Relaxed surfaces of Al3Hf15Bi6Cs2 (P-3m1)

Miller indices refer to the conventional cell with roughly a = 6.1 Å, c = 20.2 Å. A slab's termination, or an adsorbate's site, needn't be the most stable one. Unless it was free, the lattice is the bulk crystal's, which may come from another functional.

A (0001) slab (3 Al, 6 Bi, 2 Cs and 15 Hf atoms), relaxed in r2SCAN+rVV10:
26
Lattice="6.1553 0 0 -3.0777 5.3307 0 0 0 34.2908" pbc="T T F"
Cs 0 3.554 8.204
Bi 0 0 9.658
Bi 3.078 1.777 9.674
Bi 0 3.554 12.012
Hf 1.563 0.902 12.171
Hf 4.592 0.902 12.171
Hf 3.078 3.526 12.171
Al 3.078 1.777 14.618
Hf 0 1.746 14.713
Hf -1.566 4.458 14.713
Hf 1.566 4.458 14.713
Al 0 0 17.145
Hf 3.078 0 17.145
Hf -1.539 2.665 17.145
Hf 1.539 2.665 17.145
Hf 1.512 0.873 19.578
Hf 4.644 0.873 19.578
Hf 3.078 3.585 19.578
Al 0 3.554 19.673
Hf 0 1.805 22.12
Hf -1.515 4.428 22.12
Hf 1.515 4.428 22.12
Bi 3.078 1.777 22.279
Bi 0 0 24.633
Bi 0 3.554 24.617
Cs 3.078 1.777 26.087

A (10-10) slab (12 Al, 24 Bi, 8 Cs and 60 Hf atoms), relaxed in r2SCAN+rVV10:
104
Lattice="6.1553 0 0 0 40.8368 0 0 0 27.0413" pbc="T T F"
Hf 1.541 40.696 8.394
Hf 4.614 40.696 8.394
Bi 0 25.147 8.733
Bi 0 4.77 8.751
Cs 0 8.936 8.85
Cs 0 29.297 8.825
Hf 3.078 4.889 9.137
Bi 0 13.076 9.141
Hf 3.078 25.305 9.146
Bi 0 33.444 9.085
Al 0 38.324 9.139
Hf 3.078 38.405 9.16
Al 0 17.85 9.325
Hf 3.078 18.065 9.276
Hf 1.546 2.359 9.998
Hf 4.609 2.359 9.998
Hf 1.547 15.536 9.955
Hf 4.609 15.536 9.955
Hf 1.517 35.889 9.953
Hf 4.638 35.889 9.953
Hf 1.555 22.82 10.102
Hf 4.6 22.82 10.102
Bi 3.078 12.903 10.339
Bi 3.078 33.262 10.274
Bi 3.078 7.398 10.619
Bi 3.078 27.786 10.645
Hf 0 20.405 10.853
Hf 0 40.785 10.921
Al 3.078 40.794 10.867
Al 3.078 20.42 10.956
Hf 1.485 4.947 11.661
Hf 4.67 4.947 11.661
Hf 1.499 25.337 11.715
Hf 4.656 25.337 11.715
Hf 1.589 17.99 11.825
Hf 4.566 17.99 11.825
Hf 1.597 38.344 11.77
Hf 4.559 38.344 11.77
Hf 3.078 2.465 12.52
Bi 0 7.433 12.502
Bi 0 27.844 12.491
Al 0 2.512 12.578
Hf 3.078 22.835 12.623
Al 0 22.935 12.622
Bi 0 35.698 12.646
Cs 0 11.544 12.718
Bi 0 15.308 12.677
Hf 3.078 15.413 12.706
Cs 0 31.947 12.688
Hf 3.078 35.765 12.66
Hf 1.494 20.428 13.524
Hf 4.661 20.428 13.524
Hf 1.584 40.828 13.518
Hf 4.572 40.828 13.518
Hf 0 5.005 14.335
Cs 3.078 8.874 14.323
Bi 3.078 5.111 14.364
Hf 0 25.49 14.381
Bi 3.078 25.558 14.395
Cs 3.078 29.309 14.353
Al 3.078 38.32 14.419
Hf 0 38.42 14.418
Bi 3.078 12.985 14.539
Al 3.078 17.907 14.463
Hf 0 17.954 14.521
Bi 3.078 33.412 14.55
Hf 1.489 2.429 15.216
Hf 4.667 2.429 15.216
Hf 1.481 22.911 15.271
Hf 4.674 22.911 15.271
Hf 1.578 35.919 15.326
Hf 4.577 35.919 15.326
Hf 1.593 15.471 15.381
Hf 4.563 15.471 15.381
Al 0 -0.002 16.085
Hf 3.078 20.47 16.12
Hf 3.078 0.013 16.188
Al 0 20.461 16.174
Bi 0 13.021 16.422
Bi 0 33.469 16.396
Bi 0 7.515 16.702
Bi 0 27.993 16.767
Hf 1.522 38.435 16.939
Hf 4.633 38.435 16.939
Hf 1.531 18.059 17.044
Hf 4.624 18.059 17.044
Hf 1.531 4.883 17.086
Hf 4.624 4.883 17.086
Hf 1.56 25.366 17.089
Hf 4.595 25.366 17.089
Al 3.078 2.568 17.716
Hf 0 2.353 17.765
Bi 3.078 7.342 17.901
Hf 0 15.529 17.905
Hf 0 22.851 17.881
Al 3.078 22.931 17.902
Hf 0 35.951 17.895
Bi 3.078 27.811 17.956
Cs 3.078 11.483 18.192
Cs 3.078 31.958 18.216
Bi 3.078 15.649 18.291
Bi 3.078 36.108 18.308
Hf 1.536 20.56 18.648
Hf 4.619 20.56 18.648

A (10-10) slab (6 Al, 12 Bi, 4 Cs and 30 Hf atoms), relaxed in r2SCAN+rVV10 with the first 18 atoms held:
52
Lattice="6.1553 0 0 0 20.4184 0 0 0 26.1784" pbc="T T F"
Hf 1.565 17.988 11.728
Hf 4.59 17.988 11.728
Hf 1.517 4.971 11.757
Hf 4.639 4.971 11.757
Hf 3.078 2.431 12.602
Al 0 2.524 12.632
Bi 0 7.459 12.632
Cs 0 11.463 12.632
Bi 0 15.277 12.632
Hf 3.078 15.447 12.658
Hf 1.539 0 13.521
Hf 4.616 0 13.521
Hf 0 4.971 14.384
Bi 3.078 5.142 14.409
Cs 3.078 8.955 14.409
Bi 3.078 12.959 14.409
Al 3.078 17.894 14.409
Hf 0 17.988 14.44
Hf 1.547 20.374 8.388
Hf 4.608 20.374 8.388
Bi 0 4.84 8.825
Cs 0 8.954 8.917
Bi 0 13.093 9.077
Al 0 17.985 9.103
Hf 3.078 18.067 9.138
Hf 3.078 4.982 9.198
Hf 1.516 15.545 9.937
Hf 4.64 15.545 9.937
Hf 1.558 2.436 10.053
Hf 4.598 2.436 10.053
Bi 3.078 12.922 10.278
Bi 3.078 7.457 10.733
Hf 0 0.019 10.902
Al 3.078 0.005 10.873
Hf 1.484 2.412 15.264
Hf 4.671 2.412 15.264
Hf 1.584 15.467 15.306
Hf 4.571 15.467 15.306
Al 0 20.391 16.119
Hf 3.078 20.405 16.181
Bi 0 13.007 16.344
Bi 0 7.498 16.752
Hf 1.529 17.979 16.947
Hf 4.626 17.979 16.947
Hf 1.53 4.862 17.133
Hf 4.625 4.862 17.133
Al 3.078 2.537 17.747
Hf 0 2.325 17.813
Hf 0 15.477 17.859
Bi 3.078 7.323 17.951
Cs 3.078 11.534 18.152
Bi 3.078 15.633 18.284

A (20-21) slab (12 Al, 24 Bi, 8 Cs and 60 Hf atoms), relaxed in r2SCAN+rVV10 with the first 42 atoms held:
104
Lattice="6.1553 0 0 3.0777 41.1832 0 0 0 27.6537" pbc="T T F"
Cs 6.155 8.42 11.903
Hf 6.155 22.431 11.909
Hf 1.565 1.833 11.954
Hf 4.59 1.833 11.954
Al 3.078 22.52 11.951
Bi 6.155 12.39 12.421
Hf 1.539 19.902 12.505
Hf 4.616 19.902 12.505
Hf 3.078 40.493 12.505
Al 6.155 40.493 12.505
Bi 3.078 27.413 12.59
Al 6.155 17.284 13.06
Hf 3.078 17.372 13.102
Cs 3.078 31.383 13.108
Hf 4.643 37.97 13.057
Hf 7.668 37.97 13.057
Bi 3.078 6.744 13.476
Hf 1.517 14.744 13.611
Hf 4.639 14.744 13.611
Bi 3.078 35.165 13.602
Hf 6.155 35.33 13.649
Hf 1.517 4.123 14.043
Hf 4.639 4.123 14.043
Hf 3.078 24.72 14.005
Bi 6.155 24.885 14.052
Bi 3.078 12.122 14.178
Cs 6.155 28.667 14.546
Hf 3.078 1.494 14.552
Al 6.155 1.583 14.594
Hf 4.59 22.08 14.597
Hf 7.721 22.08 14.597
Al 3.078 19.557 15.148
Hf 6.155 19.557 15.148
Bi 6.155 32.637 15.064
Hf 4.616 40.148 15.148
Hf 7.694 40.148 15.148
Bi 6.155 6.476 15.233
Hf 1.565 17.033 15.699
Hf 4.59 17.033 15.699
Al 6.155 37.53 15.703
Hf 3.078 37.619 15.745
Cs 6.155 10.447 15.751
Bi 6.155 7.169 8.177
Bi 3.078 25.254 8.403
Hf 1.511 4.628 8.802
Hf 4.645 4.628 8.802
Hf 6.155 25.376 8.828
Cs 3.078 29.32 9.055
Hf 6.155 2.104 9.408
Al 3.078 2.237 9.359
Hf 4.633 22.769 9.444
Hf 7.677 22.769 9.444
Bi 3.078 7.152 9.474
Bi 3.078 33.429 9.801
Al 6.155 20.236 9.909
Hf 3.078 20.285 9.912
Hf 4.649 40.79 9.943
Hf 7.662 40.79 9.943
Cs 3.078 11.258 10.206
Hf 1.472 17.736 10.545
Hf 4.684 17.736 10.545
Al 3.078 38.247 10.476
Hf 6.155 38.319 10.517
Bi 6.155 27.621 10.673
Bi 3.078 15.061 10.795
Bi 6.155 33.099 10.985
Hf 4.602 35.748 10.959
Hf 7.708 35.748 10.959
Hf 6.155 15.078 11.095
Hf 3.078 4.564 11.374
Bi 6.155 4.599 11.403
Hf 4.578 25.043 11.377
Hf 7.733 25.043 11.377
Hf 3.078 14.303 16.279
Bi 6.155 14.268 16.25
Hf 4.655 35.007 16.277
Hf 7.655 35.007 16.277
Hf 6.155 3.789 16.558
Hf 4.631 24.302 16.695
Hf 7.68 24.302 16.695
Bi 3.078 26.95 16.669
Bi 3.078 3.805 16.859
Bi 3.078 32.429 16.981
Hf 1.472 1.13 17.108
Hf 4.684 1.13 17.108
Hf 3.078 21.731 17.137
Al 6.155 21.802 17.178
Cs 3.078 7.608 17.448
Hf 1.571 19.26 17.711
Hf 4.584 19.26 17.711
Al 3.078 39.814 17.744
Hf 6.155 39.765 17.742
Bi 6.155 26.621 17.853
Bi 3.078 11.715 18.179
Hf 6.155 16.762 18.245
Hf 4.6 37.281 18.21
Hf 7.711 37.281 18.21
Al 3.078 16.63 18.294
Cs 6.155 30.73 18.599
Hf 3.078 34.674 18.826
Hf 1.511 14.238 18.852
Hf 4.645 14.238 18.852
Bi 6.155 34.796 19.251
Bi 6.155 11.698 19.477

A (11-21) slab (12 Al, 24 Bi, 8 Cs and 60 Hf atoms), relaxed in r2SCAN+rVV10 with the first 38 atoms held:
104
Lattice="10.6613 0 0 5.3307 20.649 0 0 0 29.1291" pbc="T T F"
Hf 6.204 0.802 12.332
Hf 0.873 0.794 12.385
Bi 5.331 11.401 12.4
Bi 12.438 11.438 12.406
Hf 9.76 3.314 12.715
Hf 4.429 3.307 12.759
Bi 8.884 13.73 12.751
Hf 14.19 13.898 12.777
Al 12.438 16.318 13.142
Hf 7.077 16.411 13.155
Al 5.331 18.814 13.518
Hf 10.661 18.814 13.518
Hf 8.915 0.569 13.88
Al 3.554 0.661 13.894
Hf 1.802 3.081 14.259
Bi 7.108 3.25 14.284
Hf 6.232 13.666 14.32
Hf 11.563 13.672 14.277
Bi 3.554 5.541 14.63
Bi 10.661 5.579 14.635
Hf 4.457 16.185 14.651
Hf 9.788 16.177 14.703
Cs 7.108 7.021 14.853
Hf 7.996 18.585 15.039
Hf 13.327 18.585 15.039
Cs 3.554 9.5 15.226
Hf 0.873 0.343 15.376
Hf 6.204 0.335 15.428
Bi 10.661 10.942 15.444
Bi 7.108 10.98 15.449
Hf 9.76 2.848 15.802
Hf 4.429 2.855 15.759
Bi 3.554 13.271 15.795
Hf 8.859 13.44 15.82
Al 7.108 15.859 16.185
Hf 12.408 15.952 16.199
Hf 5.331 18.355 16.561
Al 10.661 18.355 16.561
Hf 6.504 15.029 8.26
Hf 11.466 14.872 8.428
Hf 4.675 17.189 8.663
Hf 9.6 17.155 8.657
Bi 10.559 12.16 8.837
Bi 7.148 12.212 8.912
Cs 3.605 10.662 8.958
Hf 7.882 19.387 9.044
Hf 13.456 19.609 9.077
Hf 0.677 1.162 9.361
Hf 6.418 1.213 9.371
Bi 14.287 14.389 9.499
Hf 9.548 3.386 9.659
Hf 8.83 14.515 9.761
Hf 4.573 3.459 9.857
Hf 12.489 16.945 10.182
Al 7.142 16.857 10.255
Al 10.677 19.284 10.453
Hf 5.338 19.248 10.618
Hf 3.542 0.943 10.892
Al 8.88 1.014 10.976
Bi 1.738 3.579 11.016
Bi 5.497 5.947 11.057
Hf 7.203 3.415 11.211
Bi 8.888 5.884 11.203
Hf 11.617 14.125 11.248
Hf 6.249 14.153 11.197
Hf 9.857 16.648 11.604
Cs 12.527 7.335 11.692
Hf 4.479 16.603 11.66
Cs 8.823 10.025 11.764
Hf 8.035 19.035 12.033
Hf 13.313 19.034 12.038
Hf 3.619 0.133 16.878
Al 8.863 0.171 16.967
Hf 7.102 2.585 17.32
Hf 6.232 13.213 17.341
Bi 1.8 2.739 17.383
Hf 11.607 13.147 17.495
Hf 4.511 15.732 17.64
Hf 9.788 15.752 17.651
Bi 5.381 5.001 17.762
Bi 8.899 5.067 17.83
Cs 1.968 6.582 18.092
Hf 8.028 18.081 18.065
Hf 13.305 18.137 18.093
Hf 6.158 20.506 18.338
Hf 11.533 20.492 18.378
Cs 8.928 9.297 18.529
Bi 5.133 10.616 18.682
Hf 9.721 2.322 18.819
Bi 12.756 10.661 18.77
Hf 3.65 13.226 18.844
Bi 8.92 13.124 19.017
Al 12.436 15.44 19.044
Hf 4.353 2.379 19.076
Hf 7.031 15.46 19.123
Al 5.339 17.902 19.461
Hf 10.663 17.895 19.463
Al 8.887 20.35 19.771
Hf 14.305 20.312 19.876
Hf 1.591 1.769 20.307
Bi 7.031 1.862 20.499
Bi 10.717 4.435 20.762
Bi 3.057 4.108 21.235
Cs 6.785 5.555 21.287

A (20-23) slab (15 Al, 30 Bi, 10 Cs and 75 Hf atoms), relaxed in r2SCAN+rVV10 with the first 67 atoms held:
130
Lattice="6.1553 0 0 3.0777 43.8564 0 0 0 30.9021" pbc="T T F"
Bi 3.078 25.31 12.785
Bi 6.155 31.044 13.122
Bi 6.155 11.633 13.154
Hf 3.078 11.782 13.24
Hf 4.594 33.725 13.204
Hf 7.716 33.725 13.204
Hf 1.565 14.487 13.301
Hf 4.59 14.487 13.301
Al 3.078 36.322 13.281
Hf 6.155 36.398 13.343
Al 3.078 17.069 13.374
Hf 6.155 17.069 13.374
Hf 1.565 19.651 13.447
Hf 4.59 19.651 13.447
Hf 4.616 38.997 13.374
Hf 7.694 38.997 13.374
Hf 3.078 41.595 13.405
Hf 1.561 0.413 13.544
Hf 4.594 0.413 13.544
Hf 3.078 22.355 13.509
Al 6.155 41.671 13.467
Bi 6.155 3.093 13.626
Bi 6.155 22.505 13.594
Bi 3.078 8.827 13.963
Cs 3.078 29.038 14.245
Cs 6.155 26.055 14.985
Bi 3.078 2.41 15.267
Bi 6.155 8.144 15.604
Bi 3.078 32.589 15.635
Hf 1.561 10.824 15.686
Hf 4.594 10.824 15.686
Hf 6.155 32.739 15.721
Al 3.078 13.422 15.763
Hf 6.155 13.498 15.825
Hf 4.643 35.443 15.783
Hf 7.668 35.443 15.783
Hf 1.539 16.097 15.856
Hf 4.616 16.097 15.856
Hf 3.078 18.695 15.887
Al 6.155 18.771 15.949
Hf 3.078 38.025 15.856
Al 6.155 38.025 15.856
Hf 4.643 40.607 15.929
Hf 7.668 40.607 15.929
Hf 1.517 21.369 16.026
Hf 4.639 21.369 16.026
Hf 6.155 43.311 15.99
Bi 3.078 24.05 16.108
Bi 3.078 43.461 16.076
Bi 6.155 29.784 16.445
Cs 3.078 6.138 16.727
Cs 6.155 3.155 17.467
Bi 6.155 23.366 17.748
Bi 3.078 9.689 18.117
Bi 3.078 29.1 18.086
Hf 6.155 9.839 18.203
Hf 4.639 31.781 18.167
Hf 7.672 31.781 18.167
Al 6.155 34.379 18.244
Hf 1.512 12.543 18.264
Hf 4.643 12.543 18.264
Hf 3.078 15.125 18.338
Al 6.155 15.125 18.338
Hf 3.078 34.455 18.307
Hf 4.616 37.053 18.338
Hf 7.694 37.053 18.338
Hf 6.155 39.652 18.368
Bi 3.078 13.727 8.08
Bi 3.078 24.171 8.129
Hf 6.155 13.73 8.335
Hf 1.477 16.425 8.46
Hf 4.678 16.425 8.46
Hf 3.078 19.038 8.484
Al 6.155 19.001 8.48
Hf 1.516 21.547 8.628
Hf 4.639 21.547 8.628
Hf 6.155 24.218 8.61
Bi 6.155 10.814 8.943
Cs 6.155 31.264 9.317
Cs 3.078 27.749 9.826
Bi 3.078 10.164 10.495
Bi 6.155 34.749 10.538
Bi 3.078 1.352 10.725
Hf 1.498 12.806 10.714
Hf 4.657 12.806 10.714
Al 6.155 15.381 10.784
Hf 3.078 34.686 10.839
Hf 3.078 15.45 10.863
Hf 1.559 18.037 10.919
Hf 4.596 18.037 10.919
Bi 6.155 25.98 10.902
Hf 4.547 37.392 10.945
Hf 7.763 37.392 10.945
Al 3.078 39.97 10.929
Al 3.078 20.706 10.975
Hf 6.155 20.66 10.982
Hf 4.579 23.31 11.032
Hf 7.731 23.31 11.032
Hf 6.155 40.022 10.958
Hf 4.593 42.548 11.104
Hf 7.717 42.548 11.104
Hf 6.155 1.402 11.196
Bi 3.078 31.768 11.424
Cs 6.155 8.169 11.72
Cs 3.078 4.918 12.31
Hf 1.485 17.728 18.378
Hf 4.671 17.728 18.378
Al 3.078 39.689 18.375
Hf 6.155 20.426 18.521
Hf 4.601 42.239 18.5
Hf 7.71 42.239 18.5
Bi 3.078 20.513 18.584
Bi 3.078 0.953 19.104
Bi 6.155 6.828 19.386
Cs 6.155 27.294 19.453
Cs 3.078 23.921 20.048
Bi 6.155 0.364 20.16
Bi 3.078 6.482 20.674
Hf 1.567 9.099 20.659
Hf 4.589 9.099 20.659
Al 6.155 11.552 20.71
Hf 3.078 11.673 20.666
Hf 1.508 14.226 20.758
Hf 4.647 14.226 20.758
Al 3.078 16.802 20.832
Hf 6.155 16.753 20.775
Hf 1.559 19.324 21.008
Hf 4.597 19.324 21.008
Bi 6.155 21.868 21.68
Bi 3.078 21.243 22.743

A (10-11) slab (9 Al, 18 Bi, 6 Cs and 45 Hf atoms), relaxed in r2SCAN+rVV10 with the first 26 atoms held:
78
Lattice="6.1553 0 0 3.0777 21.1028 0 0 0 30.8419" pbc="T T F"
Bi 3.078 10.295 13.348
Bi 6.155 4.561 13.687
Hf 1.561 1.889 13.921
Hf 4.594 1.889 13.921
Hf 3.078 20.321 14.097
Al 6.155 20.403 14.15
Hf 4.616 17.736 14.372
Hf 7.694 17.736 14.372
Al 3.078 15.069 14.594
Hf 6.155 15.152 14.648
Hf 4.594 12.481 14.823
Hf 7.716 12.481 14.823
Bi 6.155 9.809 15.057
Bi 3.078 4.075 15.397
Cs 3.078 7.949 16.408
Hf 3.078 1.226 16.463
Bi 6.155 1.384 16.531
Hf 4.643 19.636 16.72
Hf 7.668 19.636 16.72
Hf 3.078 17.063 16.951
Al 6.155 17.063 16.951
Hf 4.643 14.491 17.182
Hf 7.668 14.491 17.182
Bi 3.078 11.639 17.372
Hf 6.155 11.798 17.439
Cs 6.155 5.074 17.494
Bi 6.155 11.871 8.099
Bi 3.078 5.59 8.346
Hf 1.566 3.007 8.747
Hf 4.589 3.007 8.747
Al 6.155 0.585 9.044
Hf 3.078 0.453 9.069
Bi 3.078 11.356 9.215
Hf 4.589 19.026 9.3
Hf 7.722 19.026 9.3
Al 6.155 16.473 9.527
Hf 4.636 13.947 9.636
Hf 7.674 13.947 9.636
Hf 3.078 16.521 9.57
Bi 6.155 5.443 9.652
Cs 6.155 9.327 10.939
Bi 3.078 2.696 11.335
Hf 6.155 2.661 11.296
Hf 4.605 20.989 11.585
Hf 7.706 20.989 11.585
Al 3.078 18.415 11.8
Hf 6.155 18.446 11.824
Hf 4.563 15.824 12.064
Hf 7.748 15.824 12.064
Cs 3.078 6.385 12.17
Bi 6.155 13.005 12.173
Hf 3.078 13.13 12.237
Bi 6.155 8.991 18.527
Bi 3.078 3.194 18.859
Hf 1.505 0.545 19.094
Hf 4.65 0.545 19.094
Hf 6.155 18.979 19.251
Al 3.078 19.058 19.321
Hf 4.637 16.397 19.497
Hf 7.674 16.397 19.497
Hf 3.078 13.787 19.75
Al 6.155 13.742 19.763
Hf 4.652 11.16 20.02
Hf 7.659 11.16 20.02
Bi 3.078 8.524 20.459
Bi 6.155 2.711 20.634
Hf 3.078 20.982 21.559
Cs 6.155 6.895 21.729
Hf 4.547 18.277 21.747
Hf 7.763 18.277 21.747
Bi 6.155 20.944 21.857
Al 3.078 15.731 22.043
Hf 6.155 15.691 22.036
Hf 4.593 13.185 22.195
Hf 7.718 13.185 22.195
Hf 3.078 10.536 22.534
Cs 3.078 3.447 22.67
Bi 6.155 10.643 23.008

A (02-21) slab (12 Al, 24 Bi, 8 Cs and 60 Hf atoms), relaxed in r2SCAN+rVV10 with the first 52 atoms held:
104
Lattice="6.1553 0 0 -3.0777 41.1832 0 0 0 30.3528" pbc="T T F"
Cs 3.078 10.03 12.985
Hf 1.561 16.58 13.014
Hf 4.594 16.58 13.014
Bi 3.078 37.005 13.048
Hf 0 37.177 13.052
Hf 1.539 1.035 13.264
Hf 4.616 1.035 13.264
Al 0 21.627 13.264
Hf 3.078 21.627 13.264
Hf 0 6.076 13.476
Bi 3.078 6.249 13.479
Hf -1.561 26.673 13.514
Hf 1.561 26.673 13.514
Cs 3.078 33.223 13.542
Bi 3.078 29.253 14.06
Bi 0 14.192 14.234
Hf 1.512 19.329 14.444
Hf 4.643 19.329 14.444
Al 0 39.83 14.471
Hf 3.078 39.927 14.49
Hf 1.512 3.677 14.726
Hf 4.643 3.677 14.726
Hf 0 24.263 14.681
Al 3.078 24.36 14.699
Bi 0 8.814 14.936
Bi 0 34.937 15.11
Cs 0 30.967 15.628
Bi 3.078 16.758 15.691
Hf 0 16.93 15.694
Hf -1.517 37.517 15.656
Hf 1.517 37.517 15.656
Al 0 1.38 15.907
Hf 3.078 1.38 15.907
Hf -1.539 21.972 15.907
Hf 1.539 21.972 15.907
Hf 3.078 27.013 16.119
Bi 0 27.185 16.122
Hf 1.561 6.426 16.157
Hf 4.594 6.426 16.157
Cs 3.078 12.977 16.185
Bi 3.078 9.006 16.703
Bi 3.078 35.129 16.877
Al 0 19.583 17.114
Hf 3.078 19.68 17.132
Hf -1.565 40.266 17.087
Hf 1.565 40.266 17.087
Hf 0 4.016 17.324
Al 3.078 4.113 17.342
Hf -1.565 24.614 17.369
Hf 1.565 24.614 17.369
Bi 3.078 29.751 17.579
Bi 0 14.69 17.753
Bi 0 5.153 7.952
Hf 3.078 5.348 8.292
Bi 3.078 8.012 9.502
Hf 1.56 2.991 9.592
Hf 4.595 2.991 9.592
Cs 0 12.478 10.57
Bi 3.078 26.171 10.611
Hf 0 0.705 10.67
Al 3.078 0.687 10.688
Hf 1.508 5.684 10.853
Hf 4.647 5.684 10.853
Hf 0 26.362 10.961
Bi 0 8.272 11.271
Hf -1.476 39.598 11.933
Hf 1.476 39.598 11.933
Al 3.078 18.812 12.045
Hf 0 18.98 11.968
Al 0 3.391 12.066
Hf 3.078 3.361 12.085
Hf -1.527 23.966 12.194
Hf 1.527 23.966 12.194
Bi 0 28.999 12.174
Bi 3.078 14.067 12.491
Hf 1.502 17.285 18.319
Hf 4.653 17.285 18.319
Bi 0 37.738 18.337
Hf 3.078 37.775 18.362
Hf 1.511 1.751 18.459
Hf 4.645 1.751 18.459
Hf 0 22.3 18.503
Al 3.078 22.316 18.531
Cs 0 10.5 18.647
Hf -1.516 27.307 18.793
Hf 1.516 27.307 18.793
Cs 0 33.951 18.919
Bi 0 29.839 19.295
Hf 0 40.657 19.619
Bi 3.078 14.955 19.653
Hf 1.556 20.015 19.662
Hf 4.599 20.015 19.662
Al 3.078 40.552 19.703
Hf 3.078 24.904 19.923
Al 0 24.991 19.951
Hf 3.078 17.593 20.865
Bi 3.078 35.765 20.884
Hf -1.515 38.384 20.861
Hf 1.515 38.384 20.861
Hf -1.55 22.707 20.979
Hf 1.55 22.707 20.979
Bi 0 17.755 21.182
Cs 3.078 31.233 21.304
Bi 0 36.122 22.16

A (01-11) slab (9 Al, 18 Bi, 6 Cs and 45 Hf atoms), relaxed in r2SCAN+rVV10 with the first 38 atoms held:
78
Lattice="6.1553 0 0 -3.0777 21.1028 0 0 0 32.7318" pbc="T T F"
Hf -1.512 20.318 12.667
Hf 1.512 20.318 12.667
Bi 0 15.195 13.102
Bi 3.078 7.219 13.348
Hf 0 7.048 13.366
Hf 1.539 2.02 13.787
Hf 4.616 2.02 13.787
Bi 3.078 17.923 14.226
Hf 0 18.094 14.208
Bi 0 9.947 14.472
Hf 1.512 4.825 14.907
Hf 4.643 4.825 14.907
Cs 3.078 14.233 15.19
Al 0 20.905 15.284
Hf 3.078 21.003 15.29
Hf 1.561 7.731 15.982
Hf 4.594 7.731 15.982
Bi 3.078 10.359 16.201
Al 0 2.693 16.366
Hf 3.078 2.693 16.366
Bi 0 16.13 16.531
Hf -1.517 18.758 16.75
Hf 1.517 18.758 16.75
Hf 0 5.486 17.442
Al 3.078 5.584 17.448
Cs 0 12.256 17.542
Hf 1.512 0.562 17.825
Hf 4.643 0.562 17.825
Bi 3.078 16.542 18.26
Hf 3.078 8.395 18.524
Bi 0 8.566 18.506
Hf 1.539 3.366 18.945
Hf 4.616 3.366 18.945
Bi 0 19.27 19.384
Hf 3.078 19.441 19.366
Bi 3.078 11.294 19.63
Hf 1.565 6.171 20.065
Hf 4.59 6.171 20.065
Bi 0 5.517 8.024
Hf 3.078 5.688 8.335
Hf 1.552 0.63 8.855
Hf 4.603 0.63 8.855
Bi 3.078 8.491 9.173
Cs 0 13.117 9.669
Hf 1.56 3.46 9.808
Hf 4.596 3.46 9.808
Al 3.078 19.601 10.15
Hf 0 19.689 10.177
Hf 1.501 6.349 10.809
Hf 4.654 6.349 10.809
Bi 0 8.974 10.897
Al 3.078 1.342 11.229
Hf 0 1.358 11.264
Bi 3.078 14.881 11.401
Hf -1.568 17.456 11.599
Hf 1.568 17.456 11.599
Al 0 4.226 12.289
Hf 3.078 4.158 12.284
Cs 3.078 10.863 12.34
Al 0 1.196 20.447
Hf 3.078 1.26 20.431
Cs 0 15.646 20.404
Hf 1.542 9.045 21.166
Hf 4.614 9.045 21.166
Bi 0 11.619 21.318
Al 3.078 4.035 21.473
Hf 0 4.062 21.542
Bi 3.078 17.557 21.847
Hf -1.573 20.174 21.907
Hf 1.573 20.174 21.907
Al 0 6.971 22.399
Hf 3.078 6.78 22.505
Hf 1.552 1.905 22.871
Hf 4.603 1.905 22.871
Cs 3.078 13.401 23.055
Bi 0 18.049 23.572
Hf 0 20.831 24.408
Bi 3.078 21.052 24.746

A (10-12) slab (9 Al, 18 Bi, 6 Cs and 45 Hf atoms), relaxed in r2SCAN+rVV10 with the first 37 atoms held:
78
Lattice="6.1553 0 0 0 23.0342 0 0 0 31.6629" pbc="T T F"
Bi 0 10.252 12.915
Hf 3.078 10.391 13.017
Bi 3.078 7.376 13.418
Hf 1.565 13.073 13.369
Hf 4.59 13.073 13.369
Hf 0 15.632 13.72
Al 3.078 15.632 13.72
Bi 3.078 0.855 14.022
Hf 1.565 18.191 14.071
Hf 4.59 18.191 14.071
Hf 3.078 20.873 14.423
Bi 0 21.013 14.525
Bi 0 6.519 14.975
Hf 1.561 9.175 15.345
Hf 4.594 9.175 15.345
Al 3.078 11.75 15.702
Hf 0 11.819 15.772
Cs 3.078 4.404 15.876
Hf 1.539 14.399 16.083
Hf 4.616 14.399 16.083
Cs 0 1.359 16.29
Hf 3.078 16.979 16.393
Al 0 17.048 16.464
Hf 1.517 19.622 16.82
Hf 4.639 19.622 16.82
Bi 3.078 22.278 17.19
Bi 3.078 7.785 17.641
Hf 0 7.924 17.742
Bi 0 4.908 18.143
Hf 1.512 10.606 18.094
Hf 4.643 10.606 18.094
Al 0 13.165 18.445
Hf 3.078 13.165 18.445
Bi 0 21.422 18.748
Hf 1.512 15.724 18.796
Hf 4.643 15.724 18.796
Hf 0 18.406 19.149
Bi 3.078 12.88 8.097
Hf 0 12.853 8.352
Bi 0 9.891 8.639
Hf 1.477 15.52 8.767
Hf 4.678 15.52 8.767
Al 0 18.079 9.065
Hf 3.078 18.114 9.072
Bi 3.078 0.219 9.275
Hf 1.516 20.593 9.484
Hf 4.64 20.593 9.484
Hf 0 0.219 9.751
Bi 3.078 9.078 10.105
Hf 1.499 11.681 10.617
Hf 4.656 11.681 10.617
Al 0 14.231 10.964
Cs 0 6.956 11.109
Hf 3.078 14.293 11.052
Cs 3.078 3.644 11.229
Hf 1.559 16.859 11.385
Hf 4.596 16.859 11.385
Hf 0 19.46 11.73
Al 3.078 19.508 11.728
Hf 1.575 22.09 12.063
Hf 4.58 22.09 12.063
Bi 0 1.731 12.218
Bi 3.078 18.512 19.281
Hf 1.5 6.756 20.01
Hf 4.655 6.756 20.01
Al 0 9.278 20.347
Hf 3.078 9.262 20.507
Hf 1.527 11.94 20.723
Hf 4.628 11.94 20.723
Hf 0 14.454 21.071
Al 3.078 14.509 21.131
Cs 3.078 21.92 21.142
Hf 1.551 17.027 21.54
Hf 4.604 17.027 21.54
Bi 3.078 6.785 22.471
Bi 0 19.496 22.456
Bi 3.078 18.777 23.441
Cs 0 8.582 24.008
